Relaxed structures from a DFT study of an ordered monolayer of the thiol C12H26S (R-SH → RS* + H*, R = dodecyl, H* on a surface anion) on bare anatase TiO2(101)

They can include metastable forms, forms that only their symmetry keeps from distorting, and reference structures, such as a clean host or a free molecule. Many lattices were held, and may come from another functional. Learned potentials proposed many of the starting structures, and made any amorphous part.

A slab (24 C, 52 H, 32 O, 2 S and 16 Ti atoms), relaxed in rev-vdW-DF2 with the first 12 atoms held:
126
Lattice="1.8875 5.1237 0 -7.5501 0 0 0 0 48" pbc="T T F"
O -3.777 1.525 1
O -0.002 1.525 1
O -5.664 3.627 1.66
O -1.889 3.627 1.66
Ti -3.776 3.12 1.879
Ti -0.001 3.12 1.879
Ti -3.777 0.345 2.408
Ti -0.002 0.345 2.408
O -3.777 5.083 2.402
O -0.002 5.083 2.402
O -3.776 2.171 3.378
O -0.001 2.171 3.378
O -5.667 5.034 4.483
O -1.889 5.036 4.477
Ti -3.777 1.655 5.333
Ti -0.005 1.65 5.319
O -5.667 2.071 5.395
O -1.889 2.069 5.395
O -3.778 3.566 5.982
O -0.003 3.568 5.986
Ti -5.667 3.928 6.078
Ti -1.889 3.943 6.058
O -3.782 0.631 6.889
O 0.005 0.631 6.89
O -1.9 3.549 8.027
O -5.665 3.549 8.052
Ti -3.777 0.221 8.849
Ti -0.005 0.226 8.805
O -5.667 0.623 8.944
O -1.888 0.614 8.925
O -3.782 2.098 9.545
O -0.003 2.111 9.524
Ti -1.89 2.495 9.614
Ti -5.669 2.465 9.682
O -5.639 4.32 10.429
O -1.893 4.294 10.417
O -1.886 2.083 11.55
O -5.701 2.13 11.632
Ti -5.686 3.96 12.31
Ti -1.862 3.899 12.414
O -3.767 4.343 12.501
O 0.009 4.29 12.468
O -3.755 0.663 13.136
O -0.012 0.667 13.156
Ti -1.875 1.139 13.155
Ti -5.638 1.002 13.269
O -1.876 2.814 13.928
O -5.585 2.872 14.007
H -5.179 3.352 14.773
S -5.682 0.107 15.575
H -1.386 4.741 15.56
S -1.993 0.099 15.672
H 0.38 1.96 16.029
H -3.321 2.064 16.038
C -6.317 1.514 16.567
C -2.506 1.587 16.602
H -5.528 2.286 16.594
H -1.65 2.278 16.56
H 0.008 0.435 17.993
H -3.76 0.571 18.03
C -6.705 1.157 18
C -2.913 1.282 18.036
H -0.38 2.927 18.27
H -4.146 3.048 18.254
H -5.863 0.648 18.503
H -2.085 0.776 18.565
H -6.247 3.143 18.722
H -2.469 3.285 18.723
C 0.464 2.423 18.779
C -3.304 2.561 18.779
C 0.108 2.195 20.248
C -3.669 2.327 20.243
H -0.721 1.466 20.325
H -4.498 1.596 20.306
H -1.157 3.939 20.45
H -4.942 4.062 20.46
H -6.585 1.731 20.772
H -2.816 1.858 20.768
H 0.534 4.231 20.844
H -3.252 4.358 20.858
C -0.283 3.493 20.96
C -4.066 3.614 20.965
C -0.593 3.326 22.448
C -4.373 3.418 22.448
H -1.398 2.576 22.575
H -5.175 2.662 22.56
H -1.9 5.042 22.621
H 1.861 5.122 22.658
H -5.887 0.35 23.01
H -2.097 0.267 22.971
H 0.289 2.905 22.966
H -3.489 2.991 22.956
C -1.004 4.635 23.125
C -4.789 4.71 23.151
C -5.058 4.535 24.645
C -1.279 4.497 24.623
H -4.5 1.07 24.77
H -0.734 1.099 24.84
H -2.064 3.732 24.782
H -5.839 3.763 24.788
H -2.815 1.452 25.11
H -4.153 4.137 25.139
H -0.378 4.107 25.131
H -6.599 1.478 25.185
C -3.596 0.686 25.279
C 0.172 0.705 25.336
C -0.097 0.547 26.833
C -3.87 0.571 26.779
H -5.221 2.249 26.875
H -1.439 2.23 26.983
H -2.757 4.923 26.952
H 1.016 4.895 26.985
H -3.549 2.661 27.238
H -6.741 0.163 27.337
H -2.964 0.204 27.297
C -4.323 1.89 27.408
H 0.235 2.619 27.366
C -0.545 1.846 27.505
C -4.617 1.783 28.903
C -0.844 1.685 28.994
H -5.349 0.984 29.104
H -1.594 0.895 29.162
H -5.029 2.724 29.303
H -1.235 2.618 29.433
H -3.708 1.546 29.475
H 0.059 1.404 29.556

A slab (24 C, 52 H, 32 O, 2 S and 16 Ti atoms), relaxed in rev-vdW-DF2 with the first 12 atoms held:
126
Lattice="1.8875 5.1237 0 -7.5501 0 0 0 0 48" pbc="T T F"
O -3.777 1.525 1
O -0.002 1.525 1
O -5.664 3.627 1.66
O -1.889 3.627 1.66
Ti -3.776 3.12 1.879
Ti -0.001 3.12 1.879
Ti -3.777 0.345 2.408
Ti -0.002 0.345 2.408
O -3.777 5.083 2.402
O -0.002 5.083 2.402
O -3.776 2.171 3.378
O -0.001 2.171 3.378
O -5.666 5.036 4.476
O -1.889 5.034 4.484
Ti -3.776 1.641 5.331
Ti -0.008 1.667 5.322
O -5.666 2.072 5.389
O -1.891 2.07 5.397
O -3.778 3.568 5.986
O -0.003 3.565 5.98
Ti -5.661 3.935 6.048
Ti -1.895 3.937 6.089
O -3.783 0.631 6.894
O -0.006 0.632 6.884
O -1.885 3.546 8.046
O -5.667 3.55 8.033
Ti -0.015 0.251 8.802
Ti -3.774 0.192 8.851
O -5.669 0.621 8.927
O -1.894 0.611 8.939
O -3.78 2.103 9.53
O -0.003 2.1 9.538
Ti -5.655 2.478 9.603
Ti -1.901 2.475 9.699
O -5.674 4.312 10.413
O -1.914 4.298 10.436
O -5.639 2.122 11.592
O -1.898 2.083 11.597
Ti -5.729 4.008 12.297
Ti -1.896 3.851 12.427
O -3.796 4.336 12.488
O -0.029 4.301 12.474
O -0.013 0.663 13.145
Ti -5.666 1.055 13.114
O -3.801 0.671 13.171
Ti -1.939 1.093 13.35
O -1.924 2.817 13.981
O -5.746 2.863 13.975
H -6.2 3.332 14.722
S -1.88 0.032 15.595
H -2.398 4.76 15.553
S -5.573 0.11 15.654
H -0.405 1.902 16.048
H -4.27 2.086 16.065
C -1.26 1.456 16.582
C -5.073 1.578 16.622
H -2.049 2.226 16.572
H -5.945 2.251 16.633
H -0.019 0.412 18.018
H -3.778 0.552 18.009
C -0.874 1.115 18.019
C -4.645 1.237 18.042
H 0.282 2.934 18.273
H -3.483 3.047 18.283
H -1.704 0.585 18.52
H -5.455 0.694 18.561
C -0.524 2.389 18.8
C -4.292 2.511 18.813
H -1.393 3.073 18.777
H -5.16 3.197 18.794
H -6.788 1.478 20.292
H -3.009 1.58 20.288
C -0.114 2.155 20.255
C -3.882 2.259 20.262
H 1.027 3.983 20.456
H -2.739 4.082 20.479
H -0.923 1.623 20.79
H -4.694 1.724 20.79
H -0.66 4.134 20.941
C 0.214 3.456 20.992
C -3.553 3.55 21.01
H -4.427 4.228 20.968
H -6.066 2.582 22.512
H -2.285 2.65 22.514
C -3.155 3.333 22.468
C 0.613 3.262 22.456
H 1.765 5.085 22.639
H -3.89 0.028 22.671
H -0.203 2.744 22.995
H -3.972 2.81 23
H -1.813 0.131 23.11
H -5.58 0.192 23.144
C -2.824 4.633 23.2
C 0.944 4.572 23.174
C 1.33 4.385 24.642
H -5.357 3.694 24.707
H -1.576 3.735 24.722
C -2.438 4.427 24.665
H -6.935 1.071 24.814
H -3.152 1.11 24.856
H -3.264 3.919 25.196
H 0.505 3.882 25.179
H -4.841 1.299 25.322
H -1.073 1.265 25.279
C -3.981 0.605 25.388
C -0.213 0.572 25.352
C -7.377 0.397 26.822
C -3.598 0.411 26.855
H -4.634 4.823 26.894
H -0.855 4.836 26.919
H -6.186 2.192 26.953
H -2.41 2.204 27.012
H -0.314 2.415 27.44
H -2.539 5.039 27.394
H 1.232 5.033 27.37
C 0.538 1.714 27.511
H -4.087 2.418 27.505
C -3.234 1.717 27.564
C -6.611 1.541 28.975
C -2.831 1.52 29.024
H -5.789 0.815 29.076
H -2.014 0.787 29.111
H -6.275 2.492 29.42
H -2.489 2.462 29.483
H -3.674 1.143 29.625
H 0.098 1.169 29.58

A slab (24 C, 52 H, 32 O, 2 S and 16 Ti atoms), relaxed in rev-vdW-DF2 with the first 12 atoms held:
126
Lattice="1.8875 5.1237 0 -7.5501 0 0 0 0 48" pbc="T T F"
O -3.777 1.525 1
O -0.002 1.525 1
O -5.664 3.627 1.66
O -1.889 3.627 1.66
Ti -3.776 3.12 1.879
Ti -0.001 3.12 1.879
Ti -3.777 0.345 2.408
Ti -0.002 0.345 2.408
O -3.777 5.083 2.402
O -0.002 5.083 2.402
O -3.776 2.171 3.378
O -0.001 2.171 3.378
O -5.664 5.034 4.483
O -1.891 5.035 4.474
Ti -0.001 1.638 5.33
Ti -3.784 1.668 5.321
O -5.666 2.068 5.399
O -1.891 2.072 5.387
O -3.778 3.565 5.98
O -0.003 3.568 5.982
Ti -1.883 3.934 6.044
Ti -5.671 3.935 6.093
O -3.777 0.631 6.882
O -0.012 0.631 6.894
O -5.662 3.547 8.045
O -1.893 3.549 8.031
Ti -3.796 0.25 8.798
Ti 0.001 0.193 8.851
O -5.67 0.614 8.932
O -1.896 0.617 8.933
O -3.78 2.099 9.537
O -0.007 2.105 9.526
Ti -1.882 2.474 9.597
Ti -5.677 2.478 9.704
O -5.675 4.299 10.438
O -1.914 4.312 10.411
O -5.683 2.08 11.596
O -1.862 2.121 11.587
Ti -1.958 4.004 12.288
Ti -5.673 3.849 12.436
O -3.802 4.294 12.498
O -0.024 4.328 12.473
O -3.787 0.663 13.135
Ti -1.885 1.044 13.102
O -0.03 0.666 13.182
Ti -5.707 1.092 13.356
O -5.685 2.817 13.975
O -1.959 2.854 13.98
H -2.506 3.251 14.698
S -5.645 0.146 15.638
S -1.818 0.051 15.621
H -3.177 0.039 15.831
H -0.529 1.965 16.134
H -4.275 2.11 16.087
C -5.122 1.625 16.598
H -2.215 2.212 16.64
H -5.944 2.359 16.551
C -1.377 1.497 16.659
C -4.766 1.309 18.046
H -0.137 0.448 18.074
H -3.917 0.6 18.08
C -0.996 1.143 18.092
H -3.61 3.126 18.288
H 0.17 2.946 18.356
H -5.609 0.789 18.537
H -1.826 0.608 18.59
C -4.42 2.586 18.816
H -5.288 3.271 18.787
C -0.647 2.412 18.877
H -1.512 3.102 18.855
H -3.145 1.663 20.306
C -0.246 2.159 20.331
C -4.017 2.344 20.27
H -6.921 1.483 20.361
H -2.873 4.169 20.483
H 0.897 3.981 20.563
H -4.831 1.814 20.799
H -1.059 1.62 20.855
C -3.687 3.638 21.014
H -0.793 4.129 21.042
H -4.561 4.317 20.968
C 0.08 3.45 21.087
H -2.427 2.739 22.527
C 0.472 3.231 22.548
C -3.293 3.427 22.475
H -6.208 2.549 22.596
H -4.019 0.12 22.666
H 1.632 5.045 22.762
H -4.114 2.913 23.008
H -5.708 0.293 23.139
H -0.347 2.706 23.078
H -1.946 0.093 23.233
C -2.954 4.73 23.199
C 0.807 4.528 23.287
H -1.71 3.84 24.73
C -2.57 4.535 24.665
H -3.287 1.223 24.835
H -5.495 3.624 24.802
C 1.193 4.315 24.751
H -7.067 0.993 24.959
H -3.398 4.035 25.2
H -4.974 1.41 25.307
H 0.368 3.8 25.281
C -4.111 0.72 25.375
H -1.204 1.184 25.431
C -0.347 0.486 25.486
C -3.723 0.546 26.843
H -0.978 4.973 26.916
C 0.04 0.272 26.95
H -2.54 2.347 26.971
H -4.769 4.693 27
H -6.303 2.05 27.143
H -4.551 0.058 27.391
C -3.363 1.865 27.529
H -4.221 2.558 27.455
H 1.099 4.894 27.486
H -0.43 2.273 27.634
C 0.415 1.562 27.681
C -2.967 1.701 28.996
H -2.145 0.976 29.102
C -6.74 1.328 29.138
H -5.917 0.598 29.211
H -2.633 2.654 29.436
H -3.811 1.332 29.599
H -6.408 2.258 29.627
H -0.033 0.926 29.722

A slab (24 C, 52 H, 48 O, 2 S and 24 Ti atoms), relaxed in rev-vdW-DF2 with the first 18 atoms held:
150
Lattice="-9.4376 5.1237 0 -1.8875 -5.1237 0 0 0 48" pbc="T T F"
O -1.889 -3.598 1
O -7.552 1.525 1
O -3.777 1.525 1
O -7.552 -1.496 1.66
O -3.777 -1.496 1.66
O -9.44 3.627 1.66
Ti -5.664 -2.004 1.878
Ti -1.889 -2.004 1.878
Ti -7.551 3.12 1.878
Ti -1.89 -4.779 2.408
O -9.439 -0.04 2.402
O -5.664 -0.04 2.402
O -1.889 -0.04 2.402
Ti -7.552 0.345 2.408
Ti -3.777 0.345 2.408
O -5.664 -2.953 3.378
O -1.889 -2.953 3.378
O -7.552 2.171 3.378
O -7.552 -0.091 4.48
O -3.775 -0.088 4.469
O -9.44 5.029 4.484
Ti -1.888 -3.482 5.32
Ti -7.549 1.651 5.337
Ti -3.777 1.665 5.336
O -3.772 -3.056 5.391
O -9.44 2.065 5.397
O -5.665 2.068 5.397
O -5.664 -1.559 5.982
O -1.887 -1.559 5.984
Ti -3.77 -1.175 6.031
O -7.552 3.562 5.984
Ti -7.555 -1.179 6.059
Ti -9.441 3.924 6.082
O -1.875 -4.502 6.892
O -7.558 0.623 6.896
O -3.775 0.625 6.882
O -7.565 -1.592 8.034
O -3.776 -1.58 8.007
O -9.43 3.53 8.056
Ti -1.884 -4.93 8.81
Ti -7.547 0.199 8.864
Ti -3.775 0.222 8.851
O -5.665 0.597 8.924
O -1.88 0.6 8.911
O -9.437 0.599 8.96
O -5.661 -3.035 9.507
O -1.885 -3.028 9.513
Ti -3.764 -2.629 9.549
O -7.553 2.077 9.571
Ti -5.667 2.481 9.618
Ti -9.446 2.442 9.704
O -7.54 -0.863 10.431
O -3.761 -0.854 10.414
O -9.424 4.297 10.435
O -3.776 -3.081 11.506
O -5.637 2.03 11.57
O -9.493 2.1 11.648
Ti -9.437 3.916 12.323
Ti -3.765 -1.238 12.431
Ti -7.526 -1.268 12.451
O -5.65 -0.855 12.459
O -1.875 -0.866 12.473
O -9.421 -0.79 12.451
Ti -3.766 -4.008 13.029
O -1.909 -4.497 13.226
O -3.742 0.589 13.242
Ti -5.654 1.08 13.162
O -7.532 0.596 13.264
Ti -9.423 0.967 13.337
O -3.775 -2.394 13.912
O -5.667 2.752 13.942
O -9.288 2.863 14.012
H -8.719 3.273 14.718
H -4.339 -0.647 15.462
S -9.523 0.129 15.599
H -2.456 -4.482 15.662
S -5.552 -0.074 15.653
H -4.605 2.132 16.014
H -1.453 -2.248 16.075
C -1.625 -4.384 16.384
H -7.086 2.07 16.619
C -5.045 1.365 16.669
C -1.544 -2.954 16.92
H -3.68 -2.631 17.163
H -11.268 0.042 17.215
H -7.647 -1.153 17.449
H -4.292 1.021 17.392
C -6.294 1.884 17.37
H -10.061 2.272 17.526
H -2.539 -0.437 17.664
C -2.761 -2.593 17.782
H -6.684 1.099 18.044
C -6.041 3.169 18.152
H -8.149 3.606 18.26
C -2.644 -1.217 18.446
H -2.887 -3.359 18.572
H -7.073 -2.09 18.842
H -4.76 -0.871 18.769
H -8.881 0.602 18.831
C -7.277 3.59 18.944
H -1.705 -1.179 19.034
C -3.823 -0.877 19.362
H -3.483 1.27 19.361
C -9.025 -0.169 19.612
H -7.505 2.822 19.708
H -11.147 0.171 19.872
H -3.945 -1.684 20.11
C -3.669 0.46 20.094
H -8.106 -0.154 20.231
H -5.786 0.855 20.31
H -10.006 2.347 20.361
C -10.223 0.198 20.484
H -2.765 0.424 20.732
H -6.444 -2.153 20.94
C -4.882 0.828 20.951
C -10.094 1.568 21.144
H -8.47 4.548 21.264
H -2.768 -3.253 21.505
H -5.062 0.026 21.693
H -9.145 1.608 21.715
C -4.741 2.167 21.679
H -1.562 -1.072 21.937
H -6.86 2.561 21.873
C -1.818 -3.212 22.075
H -5.732 -2.983 22.328
H -7.547 -0.451 22.52
C -5.964 2.529 22.523
C -1.677 -1.838 22.728
H -1.901 -3.988 22.861
H -3.791 -1.506 23.047
H -0.74 -1.809 23.317
C -7.716 -1.26 23.257
H -6.153 1.725 23.26
H -2.576 0.672 23.418
H -7.952 4.192 23.479
C -2.85 -1.457 23.63
H -6.812 -1.283 23.897
C -8.934 -0.913 24.115
H -8.706 1.256 24.056
C -2.709 -0.06 24.236
H -2.955 -2.205 24.44
H -4.839 0.302 24.521
H -1.779 -0.014 24.834
C -8.821 0.449 24.799
H -7.193 3.421 24.875
C -3.901 0.347 25.1
H -9.712 0.676 25.405
H -7.943 0.487 25.466
H -3.795 1.374 25.484
H -4.014 -0.326 25.965

A slab (24 C, 52 H, 48 O, 2 S and 24 Ti atoms), relaxed in rev-vdW-DF2 with the first 18 atoms held:
150
Lattice="-5.6626 -5.1237 0 5.6626 -5.1237 0 0 0 48" pbc="T T F"
O -0.002 -8.722 1
O -1.889 -3.598 1
O 1.886 -3.598 1
O -1.889 -6.62 1.66
O 1.886 -6.62 1.66
O -0.002 -1.496 1.66
Ti -0.001 -7.128 1.878
Ti -1.889 -2.004 1.878
Ti 1.886 -2.004 1.878
Ti -0.002 -9.903 2.408
O -3.777 -5.164 2.402
O -0.002 -5.164 2.402
O 3.773 -5.164 2.402
Ti -1.89 -4.779 2.408
Ti 1.885 -4.779 2.408
O -0.001 -8.077 3.378
O -1.889 -2.953 3.378
O 1.886 -2.953 3.378
O -1.888 -5.209 4.469
O 1.887 -5.213 4.476
O -0.002 -0.089 4.474
Ti 0 -8.59 5.337
Ti -1.889 -3.456 5.338
Ti 1.887 -3.47 5.338
O -1.887 -8.177 5.391
O 1.886 -8.175 5.392
O -0.001 -3.053 5.391
O -3.775 -6.68 5.975
O -0.001 -6.68 5.98
O 3.774 -6.68 5.982
Ti -1.889 -6.296 6.029
Ti 0.002 -1.178 6.047
Ti 1.884 -6.299 6.054
O 0.006 -9.629 6.889
O -1.891 -4.499 6.886
O 1.885 -4.503 6.891
O -1.891 -6.71 8.006
O 1.891 -6.719 8.033
O 0 -1.6 8.024
Ti 0.003 -10.056 8.854
Ti -1.888 -4.911 8.854
Ti 1.888 -4.936 8.866
O -3.776 -4.54 8.938
O 0.001 -4.535 8.924
O 3.776 -4.534 8.915
O 0.002 -8.166 9.507
Ti -1.886 -7.762 9.544
O -1.889 -3.046 9.528
O 1.888 -3.042 9.518
Ti 1.883 -7.767 9.617
Ti 0.005 -2.65 9.6
O -1.874 -5.995 10.417
O 1.892 -5.991 10.439
O -0.011 -0.875 10.426
O -1.878 -8.224 11.501
O 1.875 -8.233 11.572
O 0 -3.124 11.562
Ti -1.887 -6.367 12.43
O -3.775 -5.989 12.44
Ti 0.005 -1.289 12.439
Ti 1.896 -6.416 12.48
O 0.006 -6 12.485
O 3.78 -6.022 12.484
Ti 3.776 -4.036 13.013
Ti 0.024 -4.067 13.142
O -0.025 -9.677 13.249
O 1.918 -4.552 13.247
Ti -3.792 -4.059 13.153
O -1.886 -4.553 13.263
O -1.909 -7.543 13.909
O 0.052 -2.394 13.938
O 1.881 -7.528 13.967
H -3.805 -6.47 15.124
S -3.785 -5.205 15.624
H -0.487 -0.506 15.553
H -0.96 -5.869 15.674
S 0.106 -5.035 15.785
H -1.505 -3.245 15.801
H -0.411 -8.29 15.863
C -5.476 -5.201 16.311
C -0.766 -3.611 16.531
H 0.021 -2.844 16.596
C -0.255 -8.932 16.747
H 3.337 -4.423 16.972
H 0.199 -0.753 17.181
H -2.441 -7.1 17.316
H 0.534 -8.453 17.356
H 2.85 -7.388 17.439
C 4.126 -3.931 17.577
H -2.093 -4.726 17.814
C -1.417 -3.858 17.884
C -2.078 -7.742 18.14
C -2.222 -2.622 18.306
H 4.325 -4.617 18.423
H -1.261 -7.181 18.634
H -0.653 -4.107 18.643
H -1.533 -1.796 18.563
H 1.676 -3.493 18.662
H -4.303 -6.14 18.901
H 1.143 -6.385 18.968
C 2.457 -2.869 19.142
H -3.853 -3.709 19.213
C -3.17 -2.878 19.476
C -3.85 -6.733 19.719
C 1.667 -6.774 19.864
H 2.854 -3.481 19.976
H -3.07 -6.085 20.163
H 2.344 -5.963 20.195
H 5.148 -5.323 20.449
H -2.595 -3.23 20.354
H 0.024 -2.651 20.353
H -0.046 -7.861 20.619
H -0.701 -5.432 20.565
C 0.75 -1.927 20.772
C 0.652 -7.073 20.967
C -0.007 -0.706 21.294
C -0.15 -5.857 21.428
H 1.234 -2.447 21.623
H -4.951 -5.092 21.7
H 1.183 -7.508 21.837
H 0.544 -5.063 21.765
H 3.291 -4.515 22.014
H -1.73 -1.829 21.965
H -2.498 -4.554 22.137
H -1.822 -6.987 22.205
C -1.039 -1.061 22.365
C -1.139 -6.184 22.547
C 3.811 -4.992 22.869
C -1.965 -4.983 23.009
H -0.524 -1.54 23.222
H 4.494 -4.221 23.275
H -0.588 -6.604 23.412
H -1.289 -4.187 23.374
H 2.097 -6.135 23.519
H 1.428 -3.688 23.629
H 1.299 -8.851 23.651
H -3.648 -6.135 23.73
C 2.782 -5.373 23.934
C -2.984 -5.328 24.095
C 1.978 -4.181 24.45
C -3.835 -4.136 24.534
H 3.302 -5.862 24.78
H 2.637 -3.424 24.905
H -3.173 -3.326 24.892
H -2.456 -5.745 24.975
H 1.239 -4.485 25.208
H 0.132 -0.167 25.278
C -4.852 -4.49 25.618
H 0.191 -8.746 25.896
H -4.349 -4.849 26.531

A slab (24 C, 52 H, 48 O, 2 S and 24 Ti atoms), relaxed in rev-vdW-DF2 with the first 18 atoms held:
150
Lattice="-9.4376 5.1237 0 -1.8875 -5.1237 0 0 0 48" pbc="T T F"
O -1.889 -3.598 1
O -7.552 1.525 1
O -3.777 1.525 1
O -7.552 -1.496 1.66
O -3.777 -1.496 1.66
O -9.44 3.627 1.66
Ti -5.664 -2.004 1.879
Ti -1.889 -2.004 1.879
Ti -7.551 3.12 1.879
Ti -1.89 -4.779 2.408
O -9.439 -0.04 2.402
O -5.664 -0.04 2.402
O -1.889 -0.04 2.402
Ti -7.552 0.345 2.408
Ti -3.777 0.345 2.408
O -5.664 -2.953 3.378
O -1.889 -2.953 3.378
O -7.552 2.171 3.378
O -7.55 -0.088 4.469
O -3.773 -0.092 4.478
O -9.442 5.03 4.486
Ti -1.889 -3.481 5.32
Ti -3.773 1.649 5.335
Ti -7.55 1.663 5.336
O -3.773 -3.059 5.397
O -9.441 2.069 5.396
O -5.661 2.069 5.391
O -5.662 -1.559 5.98
O -1.888 -1.56 5.988
Ti -7.548 -1.176 6.032
O -7.552 3.563 5.98
Ti -3.774 -1.184 6.06
Ti -9.445 3.925 6.085
O -1.878 -4.498 6.894
O -7.56 0.627 6.884
O -3.769 0.619 6.89
O -7.559 -1.579 8.005
O -3.772 -1.594 8.036
O -9.441 3.537 8.061
Ti -1.889 -4.921 8.81
Ti -7.549 0.224 8.854
Ti -3.769 0.195 8.854
O -5.66 0.605 8.905
O -1.883 0.596 8.932
O -9.441 0.609 8.962
O -5.658 -3.037 9.514
O -1.888 -3.03 9.544
O -7.555 2.09 9.539
Ti -5.654 2.495 9.549
Ti -3.772 -2.647 9.629
Ti -9.449 2.45 9.709
O -7.535 -0.854 10.406
O -3.767 -0.859 10.431
O -9.431 4.311 10.439
O -5.66 2.046 11.498
O -3.784 -3.102 11.591
O -9.473 2.127 11.661
Ti -9.447 3.945 12.321
Ti -3.77 -1.258 12.437
Ti -7.536 -1.227 12.434
O -5.658 -0.873 12.444
O -9.428 -0.749 12.426
O -1.88 -0.837 12.49
Ti -5.657 1.112 13.017
Ti -3.783 -4.018 13.212
O -7.505 0.593 13.249
O -3.801 0.597 13.234
O -1.896 -4.506 13.328
Ti -9.442 0.981 13.349
O -5.693 2.729 13.889
O -3.759 -2.339 13.961
O -9.251 2.882 14.003
H -8.733 3.23 14.761
H -2.896 -1.058 15.26
S -9.427 0.302 15.625
H -7.353 1.559 15.619
H -6.75 -0.954 15.659
S -2.59 0.185 15.724
C -7.801 0.828 16.311
C -6.853 -0.341 16.573
H -0.363 -0.228 16.584
H -1.494 -2.465 16.686
H -5.85 0.07 16.802
C -1.378 -0.328 16.995
H -4.556 2.046 17.056
H -8.021 1.358 17.255
C -1.626 -1.74 17.513
H -8.358 -1.554 17.538
C -7.318 -1.221 17.732
H -1.48 0.413 17.806
H -2.673 -1.836 17.86
C -6.437 -2.446 17.963
H -5.384 -2.126 18.098
H -9.062 3.169 18.309
H -10.125 0.891 18.401
H -4.202 -0.044 18.508
H -7.358 -0.61 18.656
C -10.106 3.042 18.658
H -6.055 1.567 19.048
C -10.293 1.628 19.21
C -4.992 1.856 19.173
C -4.157 0.598 19.409
H -1.908 -3.626 19.529
H -0.802 -1.348 19.477
H -3.092 0.882 19.527
H -3.887 -2.133 19.967
H -9.27 -0.827 20.143
H -8.317 1.487 20.087
H -4.959 2.493 20.08
C -9.371 1.322 20.39
H -5.674 -0.465 20.526
C -4.602 -0.203 20.632
C -3.792 -1.48 20.856
H -2.716 -1.224 20.93
C -9.522 -0.098 20.937
H -10.583 -0.282 21.192
H -9.563 2.051 21.202
H -3.524 -4.2 21.43
H -4.535 0.438 21.532
H -7.6 -0.111 21.932
H -6.507 2.635 21.881
H -5.289 -2.507 22.032
C -4.211 -2.26 22.102
C -8.653 -0.36 22.167
C -3.412 -3.546 22.317
H -2.333 -3.303 22.38
C -6.839 3.325 22.681
H -1.255 -1.154 22.898
H -7.893 3.059 22.89
H -4.106 -1.611 22.993
H -8.95 0.337 22.976
H -3.024 0.575 23.503
C -1.944 0.806 23.568
H -5.581 1 23.58
H -6.846 -1.695 23.745
C -1.153 -0.487 23.771
C -5.996 3.092 23.935
H -9.515 4.846 23.902
C -5.974 1.636 24.398
H -3.713 -3.666 24.454
H -7.01 1.287 24.576
H -1.498 -1.041 24.659
H -8.263 -1.389 24.754
H -4.593 -0.663 25.259
H -4.122 1.814 25.496
C -5.138 1.411 25.659
C -5.049 -0.06 26.063
H -6.049 -0.48 26.259
H -5.568 2 26.489
H -4.442 -0.198 26.971

A slab (12 C, 26 H, 32 O, 1 S and 16 Ti atoms), relaxed in rev-vdW-DF2 with the first 12 atoms held:
87
Lattice="1.8875 5.1237 0 -7.5501 0 0 0 0 48" pbc="T T F"
O -3.777 1.525 1
O -0.002 1.525 1
O -5.664 3.627 1.66
O -1.889 3.627 1.66
Ti -3.776 3.12 1.878
Ti -0.001 3.12 1.878
Ti -3.777 0.345 2.408
Ti -0.002 0.345 2.408
O -3.777 5.083 2.402
O -0.002 5.083 2.402
O -3.776 2.171 3.378
O -0.001 2.171 3.378
O -5.666 5.033 4.479
O -1.889 5.036 4.472
Ti -3.778 1.663 5.34
Ti -0.001 1.654 5.338
O -5.665 2.069 5.394
O -1.889 2.069 5.392
O -3.777 3.566 5.981
O -0.002 3.567 5.982
Ti -1.888 3.952 6.033
Ti -5.667 3.946 6.054
O -3.779 0.62 6.888
O 0.002 0.617 6.893
O -5.663 3.522 8.035
O -1.891 3.531 8.015
Ti -3.776 0.201 8.864
Ti 0.003 0.183 8.86
O -5.663 0.58 8.939
O -1.886 0.587 8.919
O -3.776 2.076 9.521
O 0.001 2.075 9.523
Ti -5.668 2.47 9.619
Ti -1.884 2.482 9.558
O -5.667 4.249 10.436
O -1.877 4.246 10.428
O -1.894 2.004 11.518
O -5.66 2.004 11.58
Ti -5.654 3.837 12.453
Ti -1.893 3.849 12.462
O 0.002 4.223 12.478
O -3.769 4.262 12.463
Ti -1.878 1.064 13.031
Ti -5.651 1.064 13.178
O -3.754 0.544 13.3
O -0.014 0.57 13.267
O -1.903 2.677 13.919
O -5.609 2.741 13.96
H -4.511 4.015 15.313
S -5.968 0.128 15.694
H -3.216 1.337 15.839
H -1.996 4.043 15.784
C -2.499 4.745 16.466
C -3.504 0.827 16.776
H -0.861 1.909 16.915
H 0.154 4.712 16.979
H -4.067 1.567 17.375
H -2.756 4.212 17.396
C -2.258 0.38 17.55
C -1.275 1.509 17.861
H -6.219 2.474 18.042
H -7.192 0.172 18.32
H -1.813 2.345 18.347
H -0.692 5.03 18.499
C -0.131 1.056 18.769
C -6.631 2.14 19.016
H -4.023 3.106 19.222
H -5.007 0.786 19.478
H 0.435 3.031 19.459
H -0.547 0.718 19.739
C -5.491 1.677 19.924
C -4.433 2.749 20.188
H -1.81 3.69 20.392
H -2.809 1.38 20.6
H -4.91 3.632 20.656
H -5.91 1.336 20.891
C -3.287 2.26 21.074
C -2.226 3.325 21.353
H 0.416 4.253 21.54
H -0.618 1.94 21.767
H -2.704 4.203 21.828
H -3.701 1.897 22.035
C -1.081 2.827 22.238
C -0.013 3.892 22.49
H -0.437 4.766 23.011
H 0.815 3.503 23.103
H -1.494 2.479 23.203
